Relaxed crystal structures

LaCuGaGe (Cmcm), relaxed in r2SCAN:
{"group": "Cmcm", "cell": {"a": 4.313, "b": 17.527, "c": 4.233}, "sites": [["La", "4c", 0, 0.1049, 0.25], ["Cu", "4c", 0, 0.3228, 0.25], ["Ge", "4c", 0, 0.4591, 0.25], ["Ga", "4c", 0, 0.7499, 0.25]]}
